Relaxed structures: P63/mcm Zr5Si3(0001) on Fm-3m Cu(100)

2 cells of Zr5Si3(0001) on 17 of Cu(100), with [11-20] along [01-2]; the film is strained by +2.1% and −4.0% in the plane and +0.6% along its normal. The learned potential PET-MAD placed the film on the substrate, for up to three pairs of terminations. DFT then relaxed up to 6 Å on each side of the interface, with the rest of the substrate held and the rest of the film rigid, and the same atoms of each slab alone.

The interface (119 Cu, 30 Si and 50 Zr atoms), relaxed in r2SCAN+rVV10:
199
Lattice="2.5239 7.5718 0 -12.6197 5.0479 0 0 0 38.4" pbc="T T F"
Cu -5.048 2.523 6.981
Cu -2.524 2.523 6.981
Cu 0 2.523 6.981
Cu -10.096 5.047 6.981
Cu -7.572 5.047 6.981
Cu -5.048 5.047 6.981
Cu -2.524 5.047 6.981
Cu 0 5.047 6.981
Cu -10.096 7.571 6.981
Cu -7.572 7.571 6.981
Cu -5.048 7.57 6.981
Cu -2.524 7.571 6.981
Cu 0 7.57 6.981
Cu 2.524 7.571 6.981
Cu -10.096 10.095 6.981
Cu -7.572 10.095 6.981
Cu -5.048 10.094 6.981
Cu -1.263 1.261 8.699
Cu -8.834 3.784 8.699
Cu -6.311 3.784 8.699
Cu -3.787 3.784 8.699
Cu -1.263 3.784 8.699
Cu 1.261 3.784 8.699
Cu -11.358 6.308 8.699
Cu -8.834 6.308 8.699
Cu -6.311 6.308 8.699
Cu -3.787 6.308 8.699
Cu -1.263 6.308 8.699
Cu 1.261 6.308 8.699
Cu -8.834 8.832 8.699
Cu -6.311 8.832 8.699
Cu -3.787 8.832 8.699
Cu -1.263 8.832 8.699
Cu -8.834 11.356 8.699
Cu 0.001 0.001 10.477
Cu -5.047 2.525 10.477
Cu -2.523 2.525 10.477
Cu 0.001 2.525 10.477
Cu -10.095 5.049 10.477
Cu -7.571 5.049 10.477
Cu -5.047 5.049 10.477
Cu -2.523 5.049 10.477
Cu 0.001 5.049 10.477
Cu -10.095 7.573 10.477
Cu -7.571 7.573 10.477
Cu -5.047 7.573 10.477
Cu -2.523 7.573 10.477
Cu 0.001 7.573 10.477
Cu -10.095 10.097 10.477
Cu -7.571 10.097 10.477
Cu -5.047 10.097 10.477
Cu -1.262 1.262 12.231
Cu -8.834 3.786 12.231
Cu -6.31 3.786 12.231
Cu -3.786 3.786 12.231
Cu -1.262 3.786 12.231
Cu 1.262 3.786 12.231
Cu -11.358 6.31 12.231
Cu -8.834 6.31 12.231
Cu -6.31 6.31 12.231
Cu -3.786 6.31 12.231
Cu -1.262 6.31 12.231
Cu 1.262 6.31 12.231
Cu -8.834 8.834 12.231
Cu -6.31 8.834 12.231
Cu -3.786 8.834 12.231
Cu -1.262 8.834 12.231
Cu -8.834 11.358 12.231
Cu -2.606 2.442 13.903
Cu -12.534 5.116 13.887
Cu -0.022 2.507 13.953
Cu -10.084 4.947 14.049
Cu -7.604 5.039 14.026
Cu -2.627 5.11 13.964
Cu -7.609 7.546 13.968
Cu -5.052 7.625 13.986
Cu -0.001 7.576 13.98
Cu -9.975 10.014 13.999
Cu -5 10.114 14.025
Cu -5.019 2.626 14.058
Cu -0.002 5.04 14.067
Cu -5.114 5.146 14.081
Cu -7.483 10.002 14.085
Cu -10.159 7.532 14.222
Cu -2.485 7.607 14.188
Cu -1.576 3.668 15.497
Cu 1.564 6.44 15.481
Cu -1.243 1.272 15.859
Cu -8.74 3.725 15.898
Cu -6.349 3.868 15.88
Cu -8.969 6.097 15.923
Cu -6.638 6.409 15.87
Cu -5.969 8.789 15.941
Cu -3.594 9.061 15.889
Cu -11.405 5.64 16.009
Cu -3.668 2.035 16.132
Cu -3.992 4.348 16.148
Cu -4.314 6.765 16.074
Cu -8.327 8.433 16.096
Cu -8.622 10.891 16.081
Cu 0.543 2.783 16.233
Cu -2.193 5.889 16.257
Cu -0.493 7.385 16.368
Cu -10.416 9.36 16.371
Cu -0.007 5.072 16.595
Cu -10.144 7.1 17.728
Cu -2.459 8.12 17.743
Cu -1.809 3.675 17.791
Cu -5.834 5.267 17.781
Cu 1.673 6.61 17.786
Cu -6.937 9.991 17.762
Cu -4.416 10.17 18.003
Cu -7.423 7.437 18.119
Cu -0.015 1.417 18.223
Cu -11.067 4.631 18.215
Cu -5.044 7.829 18.168
Cu -2.396 1.202 18.25
Cu -3.534 5.874 18.292
Cu 0.682 3.718 18.447
Zr -4.267 3.159 18.746
Zr -8.423 4.913 18.664
Zr -9.309 9.53 18.816
Zr -0.84 6.162 18.891
Si -6.603 3.308 20.281
Zr -1.294 3.073 20.419
Zr -5.701 5.98 20.406
Si -8.135 7.315 20.376
Zr -3.285 8.112 20.427
Zr -6.328 9.378 20.351
Si -8.069 11.606 20.414
Si 0.995 4.578 20.545
Si -3.05 5.261 20.474
Zr -10.842 6.865 20.456
Zr 1.881 7.252 20.465
Si -0.567 8.585 20.488
Zr -4.279 3.175 21.738
Zr -8.387 4.893 21.715
Zr -0.854 6.168 21.789
Zr -9.236 9.482 21.76
Si -1.989 3.974 23.142
Si -2.077 8.326 23.148
Si -7.006 10.294 23.131
Zr -1.833 1.206 23.184
Zr 0.643 3.441 23.203
Zr -11.302 4.929 23.183
Si -6.038 4.871 23.168
Si 1.547 6.121 23.158
Zr -3.751 6.2 23.194
Si -9.635 7.051 23.152
Zr -6.875 7.518 23.153
Zr -4.403 9.76 23.166
Zr -4.22 3.178 24.566
Zr -8.425 4.896 24.566
Zr -0.854 6.158 24.566
Zr -9.268 9.488 24.566
Zr -1.316 3.137 25.96
Si -6.611 3.21 25.963
Si 0.961 4.472 25.963
Si -3.103 5.362 25.961
Zr -5.708 5.893 25.963
Zr -10.791 6.868 25.962
Zr 1.864 7.155 25.963
Si -8.03 7.33 25.962
Zr -3.219 8.13 25.962
Si -0.458 8.592 25.962
Zr -6.364 9.447 25.96
Si -8.15 11.671 25.961
Zr -4.214 3.181 27.372
Zr -8.422 4.891 27.374
Zr -0.851 6.153 27.374
Zr -9.262 9.491 27.372
Zr -1.83 1.207 28.71
Zr 0.652 3.45 28.719
Zr -11.309 4.928 28.718
Zr -3.737 6.19 28.718
Zr -6.878 7.517 28.71
Zr -4.396 9.76 28.719
Si -1.965 3.962 28.785
Si -6.039 4.871 28.786
Si 1.532 6.133 28.786
Si -9.637 7.06 28.801
Si -2.066 8.322 28.801
Si -7.013 10.272 28.785
Zr -4.216 3.218 30.298
Zr -8.43 4.854 30.3
Zr -0.858 6.116 30.3
Zr -9.264 9.528 30.298
Si -8.038 7.326 31.35
Si -0.466 8.588 31.35
Zr -1.333 3.119 31.444
Zr -5.735 5.913 31.427
Zr -10.836 6.868 31.377
Zr 1.837 7.175 31.427
Zr -3.264 8.13 31.377
Zr -6.381 9.429 31.444
Si -6.623 3.148 31.461
Si 0.948 4.41 31.461
Si -3.15 5.427 31.49
Si -8.198 11.737 31.49

The strained slab of P63/mcm Zr5Si3(0001) alone (30 Si and 50 Zr atoms), relaxed in r2SCAN+rVV10:
80
Lattice="2.5239 7.5718 0 -12.6197 5.0479 0 0 0 25.6" pbc="T T F"
Zr -4.176 3.206 6.52
Zr -8.413 4.824 6.52
Zr -0.84 6.086 6.52
Zr -9.224 9.517 6.52
Si -8.089 7.302 7.731
Si -0.517 8.564 7.732
Si -6.591 3.224 7.803
Si 0.981 4.486 7.803
Si -3.078 5.332 7.847
Si -8.126 11.642 7.847
Zr -1.327 3.121 8.062
Zr -5.721 5.87 8.098
Zr -10.817 6.864 8.137
Zr 1.851 7.132 8.098
Zr -3.245 8.125 8.137
Zr -6.375 9.431 8.062
Zr -4.218 3.146 9.295
Zr -8.41 4.906 9.297
Zr -0.838 6.168 9.297
Zr -9.266 9.456 9.295
Zr -1.825 1.197 10.729
Zr 0.656 3.457 10.73
Si -1.958 3.961 10.715
Zr -11.297 4.909 10.741
Si -6.022 4.866 10.74
Si 1.55 6.128 10.74
Zr -3.725 6.171 10.741
Zr -6.873 7.507 10.729
Zr -4.392 9.767 10.73
Si -7.006 10.271 10.715
Si -9.654 7.046 10.753
Si -2.082 8.308 10.753
Zr -4.213 3.168 12.12
Zr -8.418 4.887 12.121
Zr -0.846 6.149 12.121
Zr -9.261 9.478 12.12
Zr -1.309 3.128 13.514
Si -6.603 3.201 13.517
Si 0.969 4.462 13.517
Si -3.095 5.353 13.515
Zr -5.701 5.884 13.517
Zr -10.784 6.859 13.517
Zr 1.871 7.145 13.517
Si -8.023 7.321 13.517
Zr -3.212 8.121 13.517
Si -0.451 8.583 13.517
Zr -6.357 9.438 13.514
Si -8.143 11.662 13.515
Zr -4.207 3.172 14.927
Zr -8.415 4.882 14.928
Zr -0.844 6.144 14.928
Zr -9.255 9.482 14.927
Zr -1.823 1.198 16.264
Zr 0.659 3.441 16.274
Si -1.958 3.953 16.34
Zr -11.302 4.919 16.272
Si -6.032 4.862 16.34
Si 1.54 6.124 16.34
Zr -3.73 6.181 16.272
Zr -6.871 7.508 16.264
Zr -4.389 9.751 16.274
Si -7.006 10.263 16.34
Si -9.63 7.051 16.356
Si -2.058 8.313 16.356
Zr -4.209 3.209 17.852
Zr -8.422 4.845 17.855
Zr -0.851 6.107 17.855
Zr -9.257 9.518 17.852
Zr -10.828 6.858 18.932
Si -8.03 7.317 18.904
Zr -3.257 8.12 18.932
Si -0.459 8.579 18.904
Si -6.616 3.139 19.016
Zr -1.326 3.11 18.999
Si 0.956 4.401 19.016
Si -3.143 5.418 19.045
Zr -5.727 5.904 18.982
Zr 1.844 7.166 18.982
Zr -6.374 9.42 18.999
Si -8.191 11.728 19.045

The interface (119 Cu, 30 Si and 50 Zr atoms), relaxed in r2SCAN+rVV10:
199
Lattice="2.5239 7.5718 0 -12.6197 5.0479 0 0 0 38.4" pbc="T T F"
Cu -5.048 2.523 6.538
Cu -2.524 2.523 6.538
Cu 0 2.523 6.538
Cu -10.096 5.047 6.538
Cu -7.572 5.047 6.538
Cu -5.048 5.047 6.538
Cu -2.524 5.047 6.538
Cu 0 5.047 6.538
Cu -10.096 7.571 6.538
Cu -7.572 7.571 6.538
Cu -5.048 7.57 6.538
Cu -2.524 7.571 6.538
Cu 0 7.57 6.538
Cu 2.524 7.571 6.538
Cu -10.096 10.095 6.538
Cu -7.572 10.095 6.538
Cu -5.048 10.094 6.538
Cu -1.263 1.261 8.256
Cu -8.834 3.784 8.256
Cu -6.311 3.784 8.256
Cu -3.787 3.784 8.256
Cu -1.263 3.784 8.256
Cu 1.261 3.784 8.256
Cu -11.358 6.308 8.256
Cu -8.834 6.308 8.256
Cu -6.311 6.308 8.256
Cu -3.787 6.308 8.256
Cu -1.263 6.308 8.256
Cu 1.261 6.308 8.256
Cu -8.834 8.832 8.256
Cu -6.311 8.832 8.256
Cu -3.787 8.832 8.256
Cu -1.263 8.832 8.256
Cu -8.834 11.356 8.256
Cu 0.001 0.001 10.034
Cu -5.047 2.525 10.034
Cu -2.523 2.525 10.034
Cu 0.001 2.525 10.034
Cu -10.095 5.049 10.034
Cu -7.571 5.049 10.034
Cu -5.047 5.049 10.034
Cu -2.523 5.049 10.034
Cu 0.001 5.049 10.034
Cu -10.095 7.573 10.034
Cu -7.571 7.573 10.034
Cu -5.047 7.573 10.034
Cu -2.523 7.573 10.034
Cu 0.001 7.573 10.034
Cu -10.095 10.097 10.034
Cu -7.571 10.097 10.034
Cu -5.047 10.097 10.034
Cu -1.262 1.262 11.787
Cu -8.834 3.786 11.787
Cu -6.31 3.786 11.787
Cu -3.786 3.786 11.787
Cu -1.262 3.786 11.787
Cu 1.262 3.786 11.787
Cu -11.358 6.31 11.787
Cu -8.834 6.31 11.787
Cu -6.31 6.31 11.787
Cu -3.786 6.31 11.787
Cu -1.262 6.31 11.787
Cu 1.262 6.31 11.787
Cu -8.834 8.834 11.787
Cu -6.31 8.834 11.787
Cu -3.786 8.834 11.787
Cu -1.262 8.834 11.787
Cu -8.834 11.358 11.787
Cu -7.615 5.04 13.534
Cu -5.032 5.03 13.541
Cu 0.02 5.015 13.546
Cu -10.124 7.589 13.535
Cu -7.567 7.616 13.545
Cu -5.06 2.47 13.581
Cu -2.515 2.509 13.555
Cu -0.002 2.51 13.552
Cu -2.514 5.037 13.597
Cu -12.602 5.056 13.559
Cu -10.104 5.095 13.552
Cu -2.541 7.54 13.617
Cu 0.015 7.546 13.552
Cu -5.036 7.597 13.599
Cu -10.09 10.127 13.563
Cu -5.072 10.076 13.589
Cu -7.543 10.157 13.578
Cu -6.366 6.286 15.163
Cu -8.817 8.877 15.228
Cu -1.217 1.244 15.34
Cu -6.359 3.715 15.273
Cu -3.791 3.747 15.303
Cu 1.223 3.771 15.328
Cu -1.132 6.173 15.328
Cu -8.938 6.455 15.338
Cu -1.192 8.781 15.297
Cu -1.23 3.712 15.396
Cu -8.805 3.952 15.427
Cu -11.382 6.308 15.423
Cu -3.842 6.278 15.427
Cu 1.304 6.337 15.364
Cu -8.766 11.449 15.355
Cu -3.86 8.787 15.496
Cu -6.355 9.014 15.508
Cu -2.237 7.368 16.947
Cu -9.981 10.056 16.884
Cu -5.246 4.891 16.979
Cu -4.88 2.438 17.088
Cu -2.556 4.871 17.116
Cu -2.512 2.513 17.174
Cu -7.64 5.851 17.171
Cu -5.724 7.394 17.175
Cu 0.187 7.71 17.201
Cu -0.06 2.277 17.261
Cu -10.037 5.269 17.327
Cu -10.324 7.715 17.301
Cu -7.587 10.468 17.308
Cu -8.006 8.194 17.409
Cu -9.969 12.415 17.435
Zr 0.081 5.026 17.748
Zr -7.439 3.405 17.867
Cu -3.952 8.564 18.013
Cu -3.923 6.267 18.375
Si -6.239 5.892 19.133
Si 1.196 7.225 19.341
Si -11.338 8.015 19.448
Zr -4.463 3.685 19.53
Si -9.733 3.899 19.478
Zr -1.452 7.888 19.484
Zr -9.546 10.059 19.481
Zr -1.429 2.482 19.642
Si -2.187 5.148 19.554
Zr -8.893 6.6 19.563
Zr -6.447 8.802 19.622
Si -3.772 9.361 20.043
Zr -11.659 5.537 20.61
Zr 0.186 5.124 20.799
Zr -7.379 4.017 20.857
Zr -4.138 6.771 20.852
Si -0.224 2.681 22.245
Si -9.264 5.57 22.225
Si -1.671 6.8 22.199
Zr 0.642 8.115 22.187
Zr -10.1 8.201 22.229
Si -5.227 9.044 22.197
Si -10.2 10.968 22.221
Zr -2.539 4.136 22.291
Si -5.153 4.659 22.328
Zr -6.955 6.925 22.27
Zr -7.587 10.452 22.265
Zr -2.446 9.463 22.385
Zr 0.165 5.139 23.65
Zr -11.631 5.584 23.611
Zr -7.428 3.886 23.678
Zr -4.042 6.872 23.666
Zr -1.376 2.521 25.059
Zr -4.521 3.837 25.057
Si -2.243 5.172 25.059
Si -6.307 6.062 25.058
Zr -8.912 6.593 25.059
Si 1.265 7.324 25.058
Zr -1.341 7.855 25.059
Si -11.234 8.03 25.059
Zr -6.424 8.83 25.059
Si -3.662 9.292 25.059
Zr -9.568 10.147 25.057
Si -7.291 11.482 25.059
Zr -7.423 3.88 26.456
Zr 0.149 5.142 26.456
Zr -11.63 5.595 26.454
Zr -4.058 6.857 26.454
Zr -2.558 4.148 27.831
Zr -6.95 6.877 27.848
Zr 0.622 8.139 27.848
Zr -10.098 8.22 27.841
Zr -2.526 9.482 27.841
Zr -7.606 10.458 27.831
Si -0.236 2.689 27.87
Si -5.157 4.682 27.855
Si -9.267 5.574 27.874
Si -1.695 6.836 27.874
Si -5.284 8.999 27.87
Si -10.205 10.992 27.855
Zr -7.423 3.889 29.196
Zr 0.149 5.151 29.196
Zr -11.646 5.567 29.417
Zr -4.074 6.829 29.417
Zr -1.427 2.495 30.436
Zr -6.475 8.805 30.436
Zr -4.518 3.801 30.49
Zr -8.933 6.608 30.494
Zr -1.362 7.87 30.494
Zr -9.566 10.111 30.49
Si -2.189 5.148 30.634
Si -11.311 8.068 30.571
Si -3.74 9.33 30.571
Si -7.237 11.458 30.634
Si -6.34 5.995 30.715
Si 1.232 7.257 30.715
Zr -7.416 3.826 31.959
Zr 0.156 5.088 31.959

The strained slab of P63/mcm Zr5Si3(0001) alone (30 Si and 50 Zr atoms), relaxed in r2SCAN+rVV10:
80
Lattice="2.5239 7.5718 0 -12.6197 5.0479 0 0 0 26.88" pbc="T T F"
Zr -7.407 3.857 6.518
Zr 0.166 5.119 6.518
Si -6.322 6.026 7.736
Si 1.25 7.288 7.736
Si -2.188 5.143 7.816
Si -7.236 11.453 7.816
Si -11.243 8.063 7.854
Si -3.671 9.325 7.853
Zr -4.521 3.845 8.015
Zr -8.922 6.579 8.014
Zr -1.35 7.841 8.014
Zr -9.569 10.155 8.015
Zr -1.405 2.507 8.057
Zr -6.453 8.817 8.057
Zr -11.635 5.583 9.057
Zr -4.063 6.845 9.057
Zr -7.393 3.879 9.264
Zr 0.178 5.141 9.264
Si -0.211 2.691 10.644
Si -9.248 5.57 10.62
Si -1.676 6.832 10.62
Zr -6.92 6.878 10.638
Zr 0.651 8.14 10.638
Si -5.259 9.001 10.644
Zr -2.537 4.16 10.659
Si -5.139 4.685 10.658
Zr -10.068 8.218 10.659
Zr -2.496 9.48 10.659
Zr -7.585 10.47 10.659
Si -10.187 10.995 10.658
Zr -7.409 3.881 12.042
Zr 0.162 5.143 12.042
Zr -11.615 5.604 12.033
Zr -4.044 6.866 12.033
Zr -1.368 2.524 13.443
Zr -4.513 3.841 13.44
Si -2.235 5.175 13.443
Si -6.299 6.065 13.441
Zr -8.905 6.596 13.443
Si 1.273 7.327 13.441
Zr -1.333 7.858 13.443
Si -11.226 8.034 13.443
Zr -6.416 8.834 13.443
Si -3.654 9.296 13.443
Zr -9.56 10.15 13.44
Si -7.283 11.485 13.443
Zr -7.415 3.884 14.839
Zr 0.157 5.146 14.839
Zr -11.622 5.598 14.838
Zr -4.05 6.86 14.838
Zr -2.55 4.152 16.215
Si -5.149 4.685 16.239
Zr -6.942 6.88 16.232
Zr 0.629 8.142 16.232
Zr -10.09 8.224 16.225
Zr -2.518 9.486 16.225
Zr -7.598 10.462 16.215
Si -10.197 10.995 16.239
Si -0.228 2.692 16.254
Si -9.259 5.578 16.258
Si -1.687 6.84 16.258
Si -5.276 9.002 16.254
Zr -7.415 3.892 17.58
Zr 0.157 5.154 17.58
Zr -11.638 5.571 17.801
Zr -4.066 6.832 17.801
Zr -1.419 2.499 18.82
Zr -6.467 8.809 18.82
Zr -4.51 3.804 18.874
Zr -8.925 6.611 18.878
Zr -1.354 7.873 18.878
Zr -9.558 10.114 18.874
Si -2.181 5.152 19.018
Si -11.303 8.071 18.955
Si -3.732 9.333 18.955
Si -7.229 11.461 19.018
Si -6.332 5.998 19.098
Si 1.24 7.26 19.098
Zr -7.408 3.829 20.343
Zr 0.164 5.091 20.343

The interface (119 Cu, 30 Si and 50 Zr atoms), relaxed in r2SCAN+rVV10:
199
Lattice="2.5239 7.5718 0 -12.6197 5.0479 0 0 0 38.4" pbc="T T F"
Cu -5.048 2.523 6.721
Cu -2.524 2.523 6.721
Cu 0 2.523 6.721
Cu -10.096 5.047 6.721
Cu -7.572 5.047 6.721
Cu -5.048 5.047 6.721
Cu -2.524 5.047 6.721
Cu 0 5.047 6.721
Cu -10.096 7.571 6.721
Cu -7.572 7.571 6.721
Cu -5.048 7.57 6.721
Cu -2.524 7.571 6.721
Cu 0 7.57 6.721
Cu 2.524 7.571 6.721
Cu -10.096 10.095 6.721
Cu -7.572 10.095 6.721
Cu -5.048 10.094 6.721
Cu -1.263 1.261 8.439
Cu -8.834 3.784 8.439
Cu -6.311 3.784 8.439
Cu -3.787 3.784 8.439
Cu -1.263 3.784 8.439
Cu 1.261 3.784 8.439
Cu -11.358 6.308 8.439
Cu -8.834 6.308 8.439
Cu -6.311 6.308 8.439
Cu -3.787 6.308 8.439
Cu -1.263 6.308 8.439
Cu 1.261 6.308 8.439
Cu -8.834 8.832 8.439
Cu -6.311 8.832 8.439
Cu -3.787 8.832 8.439
Cu -1.263 8.832 8.439
Cu -8.834 11.356 8.439
Cu 0.001 0.001 10.217
Cu -5.047 2.525 10.217
Cu -2.523 2.525 10.217
Cu 0.001 2.525 10.217
Cu -10.095 5.049 10.217
Cu -7.571 5.049 10.217
Cu -5.047 5.049 10.217
Cu -2.523 5.049 10.217
Cu 0.001 5.049 10.217
Cu -10.095 7.573 10.217
Cu -7.571 7.573 10.217
Cu -5.047 7.573 10.217
Cu -2.523 7.573 10.217
Cu 0.001 7.573 10.217
Cu -10.095 10.097 10.217
Cu -7.571 10.097 10.217
Cu -5.047 10.097 10.217
Cu -1.262 1.262 11.971
Cu -8.834 3.786 11.971
Cu -6.31 3.786 11.971
Cu -3.786 3.786 11.971
Cu -1.262 3.786 11.971
Cu 1.262 3.786 11.971
Cu -11.358 6.31 11.971
Cu -8.834 6.31 11.971
Cu -6.31 6.31 11.971
Cu -3.786 6.31 11.971
Cu -1.262 6.31 11.971
Cu 1.262 6.31 11.971
Cu -8.834 8.834 11.971
Cu -6.31 8.834 11.971
Cu -3.786 8.834 11.971
Cu -1.262 8.834 11.971
Cu -8.834 11.358 11.971
Cu -2.547 2.496 13.718
Cu 0.012 2.516 13.747
Cu -2.556 5.019 13.727
Cu 0.005 5.034 13.744
Cu -12.604 5.056 13.744
Cu -10.102 5.079 13.745
Cu -7.57 5.057 13.745
Cu -2.536 7.549 13.746
Cu -10.084 7.611 13.735
Cu -0.015 7.556 13.728
Cu -7.549 10.132 13.743
Cu -5.058 2.491 13.783
Cu -5.054 5.011 13.779
Cu -7.554 7.606 13.752
Cu -5.036 7.554 13.75
Cu -10.06 10.126 13.755
Cu -5.037 10.082 13.771
Cu -1.275 1.248 15.471
Cu -6.327 3.735 15.549
Cu -1.334 3.733 15.456
Cu -8.851 3.844 15.51
Cu -1.315 6.245 15.482
Cu -6.309 6.331 15.515
Cu 1.269 6.335 15.49
Cu -8.864 6.408 15.471
Cu -1.257 8.767 15.539
Cu -11.294 8.855 15.479
Cu -3.762 3.68 15.596
Cu -3.781 6.211 15.556
Cu -11.333 6.332 15.574
Cu -3.775 8.726 15.596
Cu -6.263 8.853 15.562
Cu -8.735 8.955 15.554
Cu -8.813 11.452 15.582
Cu -0.067 4.961 17.117
Cu 0.015 2.584 17.192
Cu -7.698 5.199 17.155
Cu -9.975 7.745 17.25
Cu -5.096 4.888 17.276
Cu -0.019 7.416 17.257
Cu -4.992 10.104 17.337
Cu -10.121 10.236 17.309
Cu -0.127 0.155 17.362
Cu -5.015 2.356 17.364
Cu -2.512 7.333 17.388
Cu -5.046 7.427 17.374
Cu -7.46 7.757 17.433
Cu -7.466 10.299 17.368
Cu -2.402 2.279 17.469
Cu -2.537 4.852 17.504
Cu -10.193 5.206 17.609
Si -8.681 6.592 19.076
Si -1.008 3.683 19.177
Si -1.132 8.196 19.169
Si -4.508 5.923 19.29
Zr -6.787 4.341 19.426
Zr 0.744 5.793 19.413
Si -6.114 9.868 19.447
Si -9.515 12.027 19.387
Zr -11.292 7.205 19.456
Zr -3.741 8.612 19.486
Zr -8.831 9.337 19.51
Zr -3.774 3.324 19.56
Zr -1.343 1.194 20.406
Zr -9.683 4.534 20.548
Zr -2.125 5.888 20.479
Zr -6.464 7.407 20.49
Zr 0.194 3.812 22.015
Si -11.58 6.18 22.035
Si 0.089 6.598 22.046
Zr -1.669 8.801 22.017
Si -2.539 3.38 22.091
Zr -4.863 4.828 22.094
Si -7.494 5.302 22.089
Zr -9.272 7.513 22.07
Si -3.999 7.482 22.053
Si -7.587 9.642 22.053
Zr -4.838 10.12 22.132
Zr -9.915 11.097 22.084
Zr -1.326 1.192 23.424
Zr -2.169 5.813 23.435
Zr -6.38 7.503 23.44
Zr -9.757 4.526 23.453
Zr -3.703 3.17 24.858
Si -0.942 3.632 24.858
Zr -6.848 4.487 24.855
Zr 0.724 5.749 24.855
Si -4.57 5.822 24.858
Si -8.634 6.712 24.856
Zr -11.239 7.243 24.858
Si -1.062 7.974 24.856
Zr -3.668 8.505 24.858
Zr -8.751 9.48 24.858
Si -5.989 9.942 24.858
Si -9.618 12.132 24.858
Zr -1.337 1.197 26.253
Zr -9.75 4.53 26.254
Zr -2.178 5.792 26.254
Zr -6.385 7.507 26.253
Si -2.575 3.357 27.641
Zr -4.896 4.8 27.649
Si -11.57 6.215 27.648
Zr -9.283 7.538 27.644
Si -3.999 7.477 27.648
Zr -1.711 8.8 27.644
Si -7.623 9.666 27.641
Zr -9.944 11.11 27.649
Zr 0.188 3.82 27.657
Si -7.504 5.324 27.652
Si 0.068 6.586 27.652
Zr -4.86 10.13 27.657
Zr -1.342 1.197 29.056
Zr -9.757 4.528 29.055
Zr -2.185 5.79 29.055
Zr -6.39 7.507 29.056
Zr -3.728 3.17 30.25
Zr -6.847 4.468 30.301
Zr 0.724 5.73 30.301
Zr -11.246 7.27 30.287
Zr -3.675 8.532 30.287
Zr -8.776 9.48 30.25
Si -1.012 3.62 30.49
Si -4.558 5.87 30.504
Si -8.611 6.676 30.509
Si -1.04 7.938 30.509
Si -6.059 9.929 30.49
Si -9.605 12.18 30.504
Zr -1.321 1.188 31.813
Zr -9.738 4.531 31.813
Zr -2.167 5.793 31.813
Zr -6.369 7.498 31.813

The strained slab of P63/mcm Zr5Si3(0001) alone (30 Si and 50 Zr atoms), relaxed in r2SCAN+rVV10:
80
Lattice="2.5239 7.5718 0 -12.6197 5.0479 0 0 0 25.6" pbc="T T F"
Si -4.551 5.724 6.53
Si -8.646 6.763 6.493
Si -1.075 8.025 6.493
Si -9.599 12.034 6.53
Si -0.877 3.61 6.644
Zr -6.868 4.49 6.613
Zr 0.704 5.752 6.612
Zr -11.241 7.186 6.628
Zr -3.669 8.448 6.628
Si -5.926 9.92 6.644
Zr -3.64 3.161 6.673
Zr -8.688 9.471 6.673
Zr -1.304 1.131 7.725
Zr -9.717 4.548 7.722
Zr -2.145 5.809 7.722
Zr -6.353 7.441 7.725
Si -2.504 3.342 9.258
Zr 0.245 3.795 9.326
Zr -4.844 4.774 9.313
Si -7.474 5.298 9.272
Si -11.542 6.187 9.265
Si 0.097 6.56 9.272
Si -3.97 7.449 9.265
Zr -9.235 7.525 9.304
Zr -1.663 8.787 9.304
Si -7.551 9.652 9.258
Zr -4.803 10.105 9.327
Zr -9.892 11.084 9.313
Zr -1.308 1.179 10.678
Zr -9.729 4.512 10.68
Zr -2.157 5.774 10.68
Zr -6.355 7.489 10.678
Zr -3.678 3.151 12.089
Si -0.917 3.613 12.089
Zr -6.823 4.468 12.086
Zr 0.749 5.73 12.086
Si -4.545 5.803 12.089
Si -8.609 6.693 12.087
Zr -11.215 7.224 12.089
Si -1.038 7.955 12.087
Zr -3.643 8.486 12.089
Zr -8.726 9.461 12.089
Si -5.965 9.923 12.089
Si -9.593 12.113 12.089
Zr -1.312 1.178 13.484
Zr -9.725 4.511 13.485
Zr -2.153 5.773 13.485
Zr -6.36 7.488 13.484
Si -2.55 3.338 14.872
Zr 0.213 3.801 14.889
Zr -4.871 4.782 14.88
Si -7.479 5.306 14.884
Si -11.546 6.196 14.879
Si 0.093 6.568 14.884
Zr -9.258 7.52 14.875
Si -3.974 7.458 14.879
Zr -1.686 8.781 14.875
Si -7.598 9.648 14.872
Zr -4.835 10.111 14.889
Zr -9.919 11.091 14.88
Zr -1.317 1.178 16.288
Zr -9.732 4.509 16.287
Zr -2.16 5.771 16.287
Zr -6.365 7.488 16.288
Zr -3.703 3.152 17.481
Zr -6.822 4.449 17.532
Zr 0.749 5.711 17.532
Zr -11.222 7.252 17.518
Zr -3.65 8.513 17.518
Zr -8.751 9.462 17.481
Si -0.987 3.601 17.721
Si -4.533 5.852 17.735
Si -8.586 6.657 17.74
Si -1.015 7.919 17.74
Si -6.035 9.911 17.721
Si -9.581 12.161 17.735
Zr -1.296 1.17 19.044
Zr -9.713 4.513 19.044
Zr -2.142 5.774 19.044
Zr -6.344 7.479 19.044
